Relaxed structures: R-3m Y2C(10-14) on P21 HfZrO4(001) [ferroelectric hafnia (100)]

2 cells of Y2C(10-14) on 2 of HfZrO4(001), with [1-210] along [110]; the film is strained by −1.1% and −3.4% in the plane and +2.1% along its normal. The learned potential PET-MAD placed the film on the substrate, for up to three pairs of terminations. DFT then relaxed up to 6 Å on each side of the interface, with the rest of the substrate held and the rest of the film rigid, and the same atoms of each slab alone.

The strained slab of R-3m Y2C(10-14) alone (10 C and 20 Y atoms), relaxed in r2SCAN+rVV10:
30
Lattice="5.0394 5.0603 0 -5.0394 5.0603 0 0 0 24" pbc="T T F"
Y 3.679 4.96 6.621
Y 1.159 7.491 6.621
Y 1.373 2.663 6.896
C 1.314 5.125 6.911
Y -1.146 5.193 6.895
C -1.205 7.656 6.911
C 1.302 2.589 9.347
C -1.217 5.119 9.347
Y 1.251 5.059 9.29
Y -1.269 7.589 9.29
Y -1.165 2.649 9.474
Y -3.685 5.179 9.474
Y 1.275 2.565 11.857
Y -1.245 5.096 11.857
C -1.173 2.634 11.998
C -3.693 5.164 11.998
Y 3.933 5.231 12.135
Y 1.413 7.761 12.135
Y -1.163 2.643 14.504
Y -3.682 5.173 14.504
C 3.943 5.245 14.627
C 1.423 7.775 14.627
Y 1.489 5.313 14.689
Y -1.031 7.843 14.689
Y 3.896 5.194 17.08
C 1.431 5.255 17.091
Y 1.377 7.725 17.08
C -1.089 7.785 17.091
Y 1.602 2.904 17.393
Y -0.918 5.434 17.393

The interface (10 C, 16 Hf, 64 O, 20 Y and 16 Zr atoms), relaxed in r2SCAN+rVV10:
126
Lattice="5.0394 5.0603 0 -5.0394 5.0603 0 0 0 46.08" pbc="T T F"
O 0.007 1.216 6.651
O 0.007 6.276 6.651
O -2.554 3.902 6.84
O 2.485 3.902 6.84
Hf 1.207 2.496 7.58
Hf 1.207 7.556 7.58
Hf -1.23 5.092 7.762
Hf 3.81 5.092 7.762
O -2.33 6.633 8.446
O 2.71 6.633 8.446
O 0.101 3.769 8.688
O 0.101 8.83 8.688
O 0.096 1.246 9.234
O 0.096 6.306 9.234
O -2.263 4.206 9.575
O 2.776 4.206 9.575
Zr -1.208 2.51 10.191
Zr -1.208 7.57 10.191
Zr -3.85 5.065 10.482
Zr 1.189 5.065 10.482
O -2.867 6.83 11.072
O 2.172 6.829 11.072
O -0.178 3.786 11.505
O -0.178 8.846 11.505
O -0.197 1.26 11.809
O -0.196 6.321 11.809
O -2.868 4.335 12.288
O 2.172 4.335 12.288
Hf 1.163 2.516 12.81
Hf 1.163 7.576 12.81
Hf -1.169 5.046 13.145
Hf 3.87 5.046 13.145
O -2.179 6.865 13.667
O 2.861 6.865 13.667
O 0.201 3.782 14.193
O 0.201 8.843 14.193
O 0.192 1.254 14.363
O 0.192 6.314 14.363
O -2.145 4.362 14.905
O 2.894 4.362 14.905
Zr -1.181 2.51 15.436
Zr -1.181 7.57 15.436
Zr -3.864 5.04 15.766
Zr 1.175 5.04 15.766
O -2.9 6.892 16.296
O 2.14 6.892 16.296
O -0.198 3.784 16.839
O -0.198 8.844 16.839
O -0.207 1.252 17.009
O -0.206 6.313 17.009
O -2.866 4.335 17.535
O 2.173 4.335 17.535
Hf 1.164 2.516 18.057
Hf 1.164 7.576 18.057
Hf -1.168 5.046 18.392
Hf 3.871 5.046 18.392
O -2.177 6.865 18.914
O 2.862 6.865 18.914
O 0.202 3.782 19.439
O 0.202 8.843 19.439
O 0.193 1.254 19.609
O 0.193 6.314 19.609
O -2.144 4.362 20.152
O 2.895 4.362 20.152
Zr -1.18 2.51 20.683
Zr -1.18 7.57 20.683
Zr -3.863 5.04 21.013
Zr 1.176 5.04 21.013
O -2.899 6.892 21.543
O 2.141 6.892 21.543
O -0.189 8.854 22.016
O -0.199 3.796 22.069
O -0.221 1.253 22.233
O -0.208 6.333 22.329
O -2.876 4.332 22.785
O 2.194 4.254 22.802
Hf 1.17 2.511 23.315
Hf 1.136 7.604 23.367
Hf 3.857 5.067 23.53
Hf -1.162 5.056 23.706
O 2.692 6.64 24.226
O -2.367 6.72 24.394
O -0.037 8.823 24.577
O 0.229 3.795 24.654
O 0.089 1.259 24.771
O 0.105 6.32 25.021
O -2.241 4.106 25.268
Zr -1.18 2.463 25.919
Zr -3.799 5.167 25.98
O 2.887 4.245 26.155
Zr -1.118 7.548 26.268
Zr 1.083 5.087 26.416
O 2.419 6.718 27.025
O -2.545 6.227 27.122
O 0.41 8.857 27.133
O -0.29 3.728 27.256
Y 3.658 4.95 28.363
Y 1.155 7.489 28.716
Y 1.324 2.612 28.755
Y -1.166 5.228 28.843
C 1.284 5.057 28.916
C -1.269 7.669 28.951
Y 1.258 5.038 31.246
Y -1.295 7.614 31.267
C 1.285 2.585 31.446
C -1.203 5.146 31.481
Y -1.128 2.705 31.568
Y -3.645 5.231 31.561
Y 1.323 2.628 33.921
Y -1.197 5.158 33.921
C -1.125 2.697 34.062
C -3.645 5.227 34.062
Y 3.981 5.293 34.2
Y 1.461 7.823 34.2
Y -1.115 2.705 36.568
Y -3.634 5.236 36.568
C 3.991 5.308 36.691
C 1.471 7.838 36.691
Y 1.537 5.376 36.754
Y -0.983 7.906 36.754
Y 3.944 5.257 39.144
Y 1.425 7.787 39.144
C 1.479 5.318 39.156
C -1.041 7.848 39.156
Y 1.65 2.967 39.458
Y -0.87 5.497 39.458
